Relaxed surfaces of Y2Co3Al9 (Cmcm)

Miller indices refer to the conventional cell with roughly a = 12.7 Å, b = 7.5 Å, c = 9.3 Å. A slab's termination, or an adsorbate's site, needn't be the most stable one. Unless it was free, the lattice is the bulk crystal's, which may come from another functional.

A (110) slab (36 Al, 12 Co and 8 Y atoms), relaxed in r2SCAN:
56
Lattice="7.3339 0 0 0 9.2416 0 0 0 27.4281" pbc="T T F"
Al 0.53 6.931 7.688
Al 0.505 2.31 8.227
Al 5.154 0.735 8.34
Al 5.154 3.886 8.34
Y 4.902 6.931 8.322
Al 2.431 4.795 8.353
Al 2.431 9.067 8.353
Co 0.046 4.708 8.51
Co 0.046 9.155 8.51
Al 3.342 2.31 9.614
Y 1.431 6.931 10.44
Co 3.764 0.017 10.474
Al 1.273 0.701 10.519
Al 1.273 3.92 10.519
Co 3.764 4.604 10.474
Al 6.234 5.284 10.513
Al 6.234 8.579 10.513
Y 6.098 2.31 10.69
Al 4.254 6.931 11.281
Co 0.179 0.011 12.627
Al 4.999 0.326 12.649
Y 2.674 2.31 12.566
Al 4.999 4.294 12.649
Co 0.179 4.61 12.627
Al 2.537 5.277 12.65
Al 6.634 6.931 12.69
Al 2.537 8.585 12.65
Al 7.035 2.31 13.424
Al 4.261 6.931 14.004
Al 4.661 2.31 14.738
Al 1.425 0.656 14.778
Al 1.425 3.965 14.778
Co 3.783 4.632 14.801
Al 6.297 4.947 14.779
Al 6.297 8.915 14.779
Co 3.783 9.231 14.801
Y 1.288 6.931 14.862
Al 7.042 2.31 16.147
Y 5.198 6.931 16.738
Al 5.062 0.663 16.915
Al 5.062 3.958 16.915
Al 2.689 5.321 16.909
Al 2.689 8.541 16.909
Y 2.531 2.31 16.988
Co 0.198 4.638 16.954
Co 0.198 9.224 16.954
Al 0.62 6.931 17.814
Co 3.916 0.087 18.919
Co 3.916 4.534 18.919
Al 1.531 0.175 19.076
Y 6.394 2.31 19.107
Al 1.531 4.446 19.076
Al 6.142 5.356 19.088
Al 6.142 8.506 19.088
Al 3.457 6.931 19.201
Al 3.432 2.31 19.74

A (100) slab (36 Al, 12 Co and 8 Y atoms), relaxed in r2SCAN:
56
Lattice="7.4316 0 0 0 9.2416 0 0 0 25.9483" pbc="T T F"
Al 2.451 0.702 7.664
Y 5.064 2.31 7.66
Al 2.451 3.919 7.664
Al 4.981 5.323 7.664
Y 2.368 6.931 7.66
Al 4.981 8.54 7.664
Co 0 0 7.804
Co 0 4.621 7.804
Al 0.416 2.31 8.434
Al 7.015 6.931 8.434
Al 6.166 0.337 9.812
Al 2.844 2.31 9.772
Al 6.166 4.284 9.812
Al 1.266 4.958 9.812
Al 4.588 6.931 9.772
Al 1.266 8.905 9.812
Co 3.716 0 9.858
Co 3.716 4.621 9.858
Al 0.413 2.31 11.203
Al 7.019 6.931 11.203
Y 4.971 2.31 11.807
Y 2.46 6.931 11.807
Co 0 0 11.964
Al 2.481 0.67 11.951
Al 2.481 3.95 11.951
Co 0 4.621 11.964
Al 4.951 5.291 11.951
Al 4.951 8.571 11.951
Co 3.716 0 13.984
Al 6.197 0.67 13.998
Al 6.197 3.95 13.998
Co 3.716 4.621 13.984
Al 1.235 5.291 13.998
Al 1.235 8.571 13.998
Y 1.256 2.31 14.141
Y 6.176 6.931 14.141
Al 4.128 2.31 14.745
Al 3.303 6.931 14.745
Co 0 0 16.09
Al 2.45 0.337 16.136
Al 2.45 4.284 16.136
Co 0 4.621 16.09
Al 4.982 4.958 16.136
Al 4.982 8.905 16.136
Al 6.559 2.31 16.176
Al 0.872 6.931 16.176
Al 4.132 2.31 17.514
Al 3.3 6.931 17.514
Co 3.716 0 18.144
Co 3.716 4.621 18.144
Al 6.166 0.702 18.284
Y 1.348 2.31 18.288
Al 6.166 3.919 18.284
Al 1.265 5.323 18.284
Y 6.084 6.931 18.288
Al 1.265 8.54 18.284

A (310) slab (54 Al, 18 Co and 12 Y atoms), relaxed in r2SCAN:
84
Lattice="9.2416 0 0 0 12.8157 0 0 0 25.2249" pbc="T T F"
Y 2.31 0.252 7.667
Y 2.31 4.254 7.831
Al 5.381 4.184 7.935
Al 8.481 4.184 7.935
Al 4.799 8.494 7.914
Al 9.064 8.494 7.914
Al 5.339 12.789 7.889
Al 8.524 12.789 7.889
Al 6.931 10.627 8.173
Al 2.31 7.187 8.426
Al 6.931 6.212 8.524
Al 2.31 10.049 8.52
Al 6.931 2.2 8.658
Co 0.08 2.044 8.825
Co 4.541 2.044 8.825
Co 0.066 6.328 8.906
Co 4.555 6.328 8.906
Co 4.645 10.65 8.971
Co 9.217 10.65 8.971
Al 2.31 2.146 9.842
Al 0.665 12.727 10.149
Al 3.956 12.727 10.149
Al 0.493 4.208 10.196
Al 4.127 4.208 10.196
Y 6.931 8.532 10.166
Al 0.732 8.478 10.304
Al 3.889 8.478 10.304
Y 6.931 12.705 10.389
Al 5.078 2.066 11.305
Al 8.784 2.066 11.305
Al 5.321 6.31 11.324
Al 8.542 6.31 11.324
Y 2.31 6.233 11.361
Al 5.215 10.565 11.416
Al 8.648 10.565 11.416
Y 2.31 10.7 11.533
Al 6.931 4.134 11.914
Al 2.31 0.766 12.106
Al 2.31 3.427 12.165
Co 4.633 4.198 12.605
Co 9.23 4.198 12.605
Co 0.012 8.393 12.62
Co 4.609 8.393 12.62
Co 0 12.703 12.612
Co 4.621 12.703 12.612
Al 6.931 9.164 13.06
Al 6.931 11.824 13.119
Al 2.31 8.456 13.311
Y 6.931 1.891 13.692
Al 0.594 2.026 13.809
Al 4.027 2.026 13.809
Al 0.7 6.281 13.901
Al 3.921 6.281 13.901
Y 6.931 6.358 13.864
Al 0.457 10.525 13.92
Al 4.164 10.525 13.92
Y 2.31 12.702 14.836
Al 5.353 4.112 14.921
Al 8.51 4.112 14.921
Al 5.114 8.382 15.029
Al 8.748 8.382 15.029
Y 2.31 4.058 15.059
Al 5.285 12.679 15.076
Al 8.577 12.679 15.076
Al 6.931 10.445 15.383
Co 0.024 1.941 16.254
Co 4.596 1.941 16.254
Co 4.687 6.262 16.319
Co 9.176 6.262 16.319
Co 4.701 10.546 16.4
Co 9.162 10.546 16.4
Al 2.31 10.39 16.567
Al 6.931 2.542 16.705
Al 2.31 6.379 16.701
Al 6.931 5.403 16.799
Al 2.31 1.964 17.052
Al 0.178 4.096 17.311
Al 4.443 4.096 17.311
Al 0.761 8.406 17.29
Al 3.86 8.406 17.29
Al 0.718 12.617 17.336
Al 3.903 12.617 17.336
Y 6.931 8.337 17.394
Y 6.931 12.338 17.558
